Relaxed structures from a DFT study of CH3CHCHC adsorbed on Ni/Si-terminated NiSi(111)

They can include metastable forms and reference structures, such as a clean host or a free molecule. Learned potentials proposed many of the starting structures, and made any amorphous part.

A slab (C4H5Ni42Si48), relaxed in rev-vdW-DF2 with the first 51 atoms held:
99
Lattice="12.2077 0 0 -3.6401 9.4845 0 0 0 25" pbc="T T F"
Si 10.925 0.632 6
Si 5.643 3.794 6
Si 0.36 6.955 6
Ni 10.224 2.833 6.214
Ni 4.942 5.995 6.214
Ni -0.341 9.156 6.214
Si 5.426 0.475 6.349
Si 0.144 3.637 6.349
Si 7.069 6.798 6.349
Si 1.746 1.488 6.425
Si 8.671 4.65 6.425
Si 3.389 7.811 6.425
Ni 3.874 2.291 6.56
Ni -1.409 5.453 6.56
Ni 5.516 8.614 6.56
Si 8.455 1.331 6.774
Si 3.172 4.492 6.774
Si -2.11 7.654 6.774
Ni 6.365 2.25 7.511
Ni 1.083 5.412 7.511
Ni 8.008 8.573 7.511
Ni -0.119 1.743 7.78
Ni 6.806 4.905 7.78
Ni 1.523 8.066 7.78
Si 9.998 2.662 8.517
Si 4.716 5.824 8.517
Si -0.567 8.985 8.517
Ni 2.372 1.702 8.731
Ni 9.297 4.863 8.731
Ni 4.015 8.025 8.731
Si 6.102 0.357 8.942
Si 4.499 2.505 8.866
Si 0.82 3.518 8.942
Si -0.783 5.667 8.866
Si 7.745 6.68 8.942
Si 6.142 8.828 8.866
Ni 8.229 1.16 9.077
Ni 2.947 4.321 9.077
Ni -2.336 7.483 9.077
Si 0.603 0.2 9.291
Si 7.528 3.361 9.291
Si 2.246 6.522 9.291
Ni 10.721 1.119 10.028
Ni 5.438 4.28 10.028
Ni 0.156 7.441 10.028
Ni 4.236 0.612 10.296
Ni -1.046 3.773 10.296
Ni 5.879 6.934 10.296
Si 2.147 1.531 11.033
Si 9.072 4.692 11.033
Si 3.789 7.854 11.033
Ni 1.445 3.723 11.217
Ni 6.712 0.567 11.284
Ni 8.347 6.89 11.285
Si 8.855 1.355 11.422
Si 3.586 4.545 11.424
Si -1.7 7.657 11.416
Si 6.839 8.716 11.389
Si 5.146 2.386 11.483
Ni 7.3 3.154 11.549
Si -0.106 5.528 11.501
Ni 0.417 0.012 11.567
Ni 2.023 6.337 11.574
Si -0.314 2.232 11.797
Si 6.588 5.364 11.791
Si 1.329 8.544 11.797
Ni -0.771 9.471 12.533
Ni 4.47 6.328 12.624
Ni 9.699 3.104 12.687
Ni 4.988 8.873 12.733
Ni 3.252 2.643 12.845
Ni -2 5.754 12.855
Si 1.246 3.489 13.614
Ni 7.475 8.805 13.554
Si 6.447 0.47 13.675
Ni 5.672 2.649 13.704
Ni 0.419 5.732 13.735
Si 8.197 6.534 13.661
Si 0.984 0.099 13.929
Si 7.789 3.476 13.87
Si 2.536 6.47 13.936
Si 9.599 1.093 14
Ni -0.493 1.877 13.998
Si 4.121 4.451 14.039
Ni 6.308 5.114 13.989
Si -1.08 7.582 14.019
Ni 1.109 8.272 13.991
Si 4.118 0.992 14.296
Si -1.076 4.096 14.291
Si 5.908 7.323 14.286
C 8.031 0.268 14.671
C 4.406 8.719 15.617
H 3.44 8.223 15.809
C 5.55 8.005 16.147
H 6.447 8.617 16.325
H 4.419 6.35 16.985
C 5.3 6.965 17.224
H 6.16 6.288 17.33
H 5.125 7.449 18.198

A slab (C4H5Ni42Si48), relaxed in rev-vdW-DF2 with the first 51 atoms held:
99
Lattice="12.2077 0 0 -3.6401 9.4845 0 0 0 25" pbc="T T F"
Si 10.925 0.632 6
Si 5.643 3.794 6
Si 0.36 6.955 6
Ni 10.224 2.833 6.214
Ni 4.942 5.995 6.214
Ni -0.341 9.156 6.214
Si 5.426 0.475 6.349
Si 0.144 3.637 6.349
Si 7.069 6.798 6.349
Si 1.746 1.488 6.425
Si 8.671 4.65 6.425
Si 3.389 7.811 6.425
Ni 3.874 2.291 6.56
Ni -1.409 5.453 6.56
Ni 5.516 8.614 6.56
Si 8.455 1.331 6.774
Si 3.172 4.492 6.774
Si -2.11 7.654 6.774
Ni 6.365 2.25 7.511
Ni 1.083 5.412 7.511
Ni 8.008 8.573 7.511
Ni -0.119 1.743 7.78
Ni 6.806 4.905 7.78
Ni 1.523 8.066 7.78
Si 9.998 2.662 8.517
Si 4.716 5.824 8.517
Si -0.567 8.985 8.517
Ni 2.372 1.702 8.731
Ni 9.297 4.863 8.731
Ni 4.015 8.025 8.731
Si 6.102 0.357 8.942
Si 4.499 2.505 8.866
Si 0.82 3.518 8.942
Si -0.783 5.667 8.866
Si 7.745 6.68 8.942
Si 6.142 8.828 8.866
Ni 8.229 1.16 9.077
Ni 2.947 4.321 9.077
Ni -2.336 7.483 9.077
Si 0.603 0.2 9.291
Si 7.528 3.361 9.291
Si 2.246 6.522 9.291
Ni 10.721 1.119 10.028
Ni 5.438 4.28 10.028
Ni 0.156 7.441 10.028
Ni 4.236 0.612 10.296
Ni -1.046 3.773 10.296
Ni 5.879 6.934 10.296
Si 2.147 1.531 11.033
Si 9.072 4.692 11.033
Si 3.789 7.854 11.033
Ni 6.718 0.558 11.235
Ni 1.425 3.719 11.246
Ni 8.362 6.884 11.213
Si 8.865 1.365 11.427
Si 3.574 4.503 11.411
Si -1.705 7.682 11.391
Si 5.165 2.374 11.492
Si -0.113 5.548 11.459
Si 6.802 8.692 11.491
Ni 0.365 0.012 11.563
Ni 7.306 3.172 11.587
Ni 2.029 6.329 11.579
Si -0.338 2.223 11.786
Si 6.618 5.384 11.789
Si 1.307 8.55 11.854
Ni 4.528 6.305 12.502
Ni 9.745 3.163 12.611
Ni -0.856 9.454 12.601
Ni -2.006 5.8 12.787
Ni 3.258 2.641 12.866
Ni 4.916 8.947 12.856
Si 6.557 0.316 13.64
Si 1.201 3.453 13.627
Si 8.188 6.649 13.6
Ni 5.702 2.556 13.728
Ni 0.505 5.734 13.665
Ni 7.342 8.895 13.717
Si 0.874 0.234 13.908
Si 2.677 6.477 13.886
Si 9.452 1.261 14.047
Ni -0.578 1.955 13.995
Si 7.832 3.247 13.967
Si 4.202 4.442 14.031
Ni 6.417 5.064 13.992
Si -1.414 7.632 14.051
Ni 1.152 8.219 14.12
Si 4.202 0.931 14.171
Si -1.154 4.209 14.291
Si 5.831 7.26 14.265
C -0.054 7.103 15.156
C 0.042 5.889 15.84
C -1.11 4.941 16.098
H -2.055 5.492 16.24
H 0.989 5.614 16.326
H 0.056 3.37 17.052
C -0.866 3.946 17.225
H 10.513 3.227 17.305
H -0.767 4.464 18.193

A slab (C4H5Ni42Si48), relaxed in rev-vdW-DF2 with the first 51 atoms held:
99
Lattice="12.2077 0 0 -3.6401 9.4845 0 0 0 25" pbc="T T F"
Si 10.925 0.632 6
Si 5.643 3.794 6
Si 0.36 6.955 6
Ni 10.224 2.833 6.214
Ni 4.942 5.995 6.214
Ni -0.341 9.156 6.214
Si 5.426 0.475 6.349
Si 0.144 3.637 6.349
Si 7.069 6.798 6.349
Si 1.746 1.488 6.425
Si 8.671 4.65 6.425
Si 3.389 7.811 6.425
Ni 3.874 2.291 6.56
Ni -1.409 5.453 6.56
Ni 5.516 8.614 6.56
Si 8.455 1.331 6.774
Si 3.172 4.492 6.774
Si -2.11 7.654 6.774
Ni 6.365 2.25 7.511
Ni 1.083 5.412 7.511
Ni 8.008 8.573 7.511
Ni -0.119 1.743 7.78
Ni 6.806 4.905 7.78
Ni 1.523 8.066 7.78
Si 9.998 2.662 8.517
Si 4.716 5.824 8.517
Si -0.567 8.985 8.517
Ni 2.372 1.702 8.731
Ni 9.297 4.863 8.731
Ni 4.015 8.025 8.731
Si 6.102 0.357 8.942
Si 4.499 2.505 8.866
Si 0.82 3.518 8.942
Si -0.783 5.667 8.866
Si 7.745 6.68 8.942
Si 6.142 8.828 8.866
Ni 8.229 1.16 9.077
Ni 2.947 4.321 9.077
Ni -2.336 7.483 9.077
Si 0.603 0.2 9.291
Si 7.528 3.361 9.291
Si 2.246 6.522 9.291
Ni 10.721 1.119 10.028
Ni 5.438 4.28 10.028
Ni 0.156 7.441 10.028
Ni 4.236 0.612 10.296
Ni -1.046 3.773 10.296
Ni 5.879 6.934 10.296
Si 2.147 1.531 11.033
Si 9.072 4.692 11.033
Si 3.789 7.854 11.033
Ni 6.723 0.564 11.227
Ni 1.425 3.717 11.266
Ni 8.334 6.873 11.35
Si 8.856 1.353 11.409
Si 3.575 4.483 11.412
Si -0.073 5.545 11.417
Si -1.707 7.679 11.391
Si 5.172 2.36 11.515
Si 6.8 8.712 11.463
Ni 7.309 3.187 11.587
Ni 2.045 6.325 11.581
Ni -3.254 9.483 11.576
Si -0.318 2.21 11.776
Si 6.564 5.382 11.816
Si 1.332 8.547 11.789
Ni 9.756 3.128 12.576
Ni 4.468 6.286 12.551
Ni -0.795 9.457 12.564
Ni -1.951 5.739 12.71
Ni 4.921 8.954 12.848
Ni 3.272 2.603 12.873
Si 6.533 0.278 13.621
Si 1.211 3.431 13.671
Ni 0.433 5.661 13.654
Ni 7.412 8.812 13.698
Ni 5.724 2.528 13.756
Si 8.476 6.759 13.819
Si 0.965 0.125 13.918
Si 2.547 6.362 13.946
Si 9.5 1.216 14.006
Ni -0.533 1.86 13.963
Si 7.857 3.28 13.951
Ni 6.264 5.062 14.038
Si -1.061 7.513 13.972
Ni 1.133 8.178 13.979
Si 4.12 4.39 14.058
Si 5.842 7.274 14.144
Si 4.196 0.908 14.274
Si -1.176 4.134 14.265
C 7.977 5.263 14.869
C 8.687 4.429 15.742
C 10.153 4.484 16
H -1.748 5.533 16.169
H 8.115 3.71 16.352
H 10.351 2.538 16.962
C 10.625 3.588 17.145
H -0.489 3.629 17.256
H 10.175 3.9 18.101

A slab (C4H5Ni42Si48), relaxed in rev-vdW-DF2 with the first 51 atoms held:
99
Lattice="12.2077 0 0 -3.6401 9.4845 0 0 0 25" pbc="T T F"
Si 10.925 0.632 6
Si 5.643 3.794 6
Si 0.36 6.955 6
Ni 10.224 2.833 6.214
Ni 4.942 5.995 6.214
Ni -0.341 9.156 6.214
Si 5.426 0.475 6.349
Si 0.144 3.637 6.349
Si 7.069 6.798 6.349
Si 1.746 1.488 6.425
Si 8.671 4.65 6.425
Si 3.389 7.811 6.425
Ni 3.874 2.291 6.56
Ni -1.409 5.453 6.56
Ni 5.516 8.614 6.56
Si 8.455 1.331 6.774
Si 3.172 4.492 6.774
Si -2.11 7.654 6.774
Ni 6.365 2.25 7.511
Ni 1.083 5.412 7.511
Ni 8.008 8.573 7.511
Ni -0.119 1.743 7.78
Ni 6.806 4.905 7.78
Ni 1.523 8.066 7.78
Si 9.998 2.662 8.517
Si 4.716 5.824 8.517
Si -0.567 8.985 8.517
Ni 2.372 1.702 8.731
Ni 9.297 4.863 8.731
Ni 4.015 8.025 8.731
Si 6.102 0.357 8.942
Si 4.499 2.505 8.866
Si 0.82 3.518 8.942
Si -0.783 5.667 8.866
Si 7.745 6.68 8.942
Si 6.142 8.828 8.866
Ni 8.229 1.16 9.077
Ni 2.947 4.321 9.077
Ni -2.336 7.483 9.077
Si 0.603 0.2 9.291
Si 7.528 3.361 9.291
Si 2.246 6.522 9.291
Ni 10.721 1.119 10.028
Ni 5.438 4.28 10.028
Ni 0.156 7.441 10.028
Ni 4.236 0.612 10.296
Ni -1.046 3.773 10.296
Ni 5.879 6.934 10.296
Si 2.147 1.531 11.033
Si 9.072 4.692 11.033
Si 3.789 7.854 11.033
Ni 6.704 0.539 11.246
Ni 1.433 3.729 11.228
Ni 8.354 6.887 11.261
Si 8.853 1.363 11.396
Si 3.573 4.5 11.409
Si -1.707 7.667 11.419
Si 6.82 8.707 11.445
Si 5.164 2.369 11.493
Si -0.112 5.534 11.492
Ni 0.381 0.001 11.574
Ni 7.303 3.165 11.586
Ni 2.034 6.354 11.613
Si -0.316 2.223 11.788
Si 6.622 5.38 11.768
Si 1.272 8.541 11.818
Ni 9.777 3.147 12.541
Ni 4.512 6.28 12.534
Ni -0.812 9.466 12.563
Ni 3.271 2.624 12.842
Ni 4.925 8.963 12.752
Ni -2.011 5.788 12.868
Si 1.247 3.425 13.619
Si 6.545 0.264 13.659
Ni 5.728 2.499 13.742
Ni 0.436 5.691 13.711
Si 8.128 6.613 13.67
Ni 7.32 8.845 13.689
Si 0.887 0.039 13.94
Si 7.87 3.2 13.942
Ni 6.424 5.003 13.942
Si 9.487 1.239 13.992
Ni -0.521 1.865 13.981
Si 4.219 4.38 14.024
Si 2.614 6.289 13.963
Si -1.134 7.576 14.054
Ni 1.019 8.299 14.061
Si -1.093 4.078 14.244
Si 4.119 0.995 14.271
Si 5.722 7.298 14.265
C 2.705 7.908 14.917
C 3.648 8.269 15.85
C 4.875 7.464 16.062
H 4.598 6.407 16.241
H 3.6 9.246 16.358
H 6.15 9.007 16.926
C 5.828 7.976 17.139
H 6.732 7.353 17.202
H 5.341 7.967 18.128

A slab (C4H5Ni42Si48), relaxed in rev-vdW-DF2 with the first 51 atoms held:
99
Lattice="12.2077 0 0 -3.6401 9.4845 0 0 0 25" pbc="T T F"
Si 10.925 0.632 6
Si 5.643 3.794 6
Si 0.36 6.955 6
Ni 10.224 2.833 6.214
Ni 4.942 5.995 6.214
Ni -0.341 9.156 6.214
Si 5.426 0.475 6.349
Si 0.144 3.637 6.349
Si 7.069 6.798 6.349
Si 1.746 1.488 6.425
Si 8.671 4.65 6.425
Si 3.389 7.811 6.425
Ni 3.874 2.291 6.56
Ni -1.409 5.453 6.56
Ni 5.516 8.614 6.56
Si 8.455 1.331 6.774
Si 3.172 4.492 6.774
Si -2.11 7.654 6.774
Ni 6.365 2.25 7.511
Ni 1.083 5.412 7.511
Ni 8.008 8.573 7.511
Ni -0.119 1.743 7.78
Ni 6.806 4.905 7.78
Ni 1.523 8.066 7.78
Si 9.998 2.662 8.517
Si 4.716 5.824 8.517
Si -0.567 8.985 8.517
Ni 2.372 1.702 8.731
Ni 9.297 4.863 8.731
Ni 4.015 8.025 8.731
Si 6.102 0.357 8.942
Si 4.499 2.505 8.866
Si 0.82 3.518 8.942
Si -0.783 5.667 8.866
Si 7.745 6.68 8.942
Si 6.142 8.828 8.866
Ni 8.229 1.16 9.077
Ni 2.947 4.321 9.077
Ni -2.336 7.483 9.077
Si 0.603 0.2 9.291
Si 7.528 3.361 9.291
Si 2.246 6.522 9.291
Ni 10.721 1.119 10.028
Ni 5.438 4.28 10.028
Ni 0.156 7.441 10.028
Ni 4.236 0.612 10.296
Ni -1.046 3.773 10.296
Ni 5.879 6.934 10.296
Si 2.147 1.531 11.033
Si 9.072 4.692 11.033
Si 3.789 7.854 11.033
Ni 6.722 0.551 11.219
Ni 1.443 3.723 11.214
Ni 8.361 6.896 11.254
Si 8.856 1.352 11.409
Si 3.574 4.514 11.437
Si -1.703 7.671 11.412
Si 5.168 2.362 11.48
Si -0.102 5.528 11.488
Si 6.817 8.704 11.458
Ni 0.385 0.011 11.572
Ni 7.308 3.17 11.579
Ni 2.045 6.338 11.614
Si 6.627 5.388 11.744
Si -0.304 2.234 11.796
Si 1.307 8.558 11.792
Ni 9.774 3.135 12.542
Ni 4.503 6.285 12.574
Ni -0.81 9.465 12.553
Ni -1.999 5.786 12.85
Ni 4.92 8.94 12.812
Ni 3.279 2.607 12.858
Si 6.532 0.256 13.613
Si 1.264 3.451 13.631
Ni 5.742 2.499 13.718
Ni 0.444 5.714 13.709
Si 8.182 6.627 13.664
Ni 7.379 8.866 13.67
Si 0.932 0.099 13.935
Ni 6.511 4.988 13.894
Si 9.505 1.217 14.01
Ni -0.515 1.881 13.982
Si 7.879 3.141 13.955
Si 4.298 4.3 14.001
Si 2.544 6.561 14.025
Si -1.111 7.571 14.035
Ni 1.067 8.254 13.991
Si -1.072 4.093 14.226
Si 5.817 7.31 14.247
Si 4.172 0.956 14.262
C 3.588 5.566 15.203
H 4.265 8.117 15.97
C 4.553 5.994 16.09
C 5.065 7.367 16.104
H 5.187 5.244 16.589
H 6.525 8.726 16.968
C 6.065 7.751 17.182
H 6.875 7.007 17.252
H 5.576 7.814 18.167
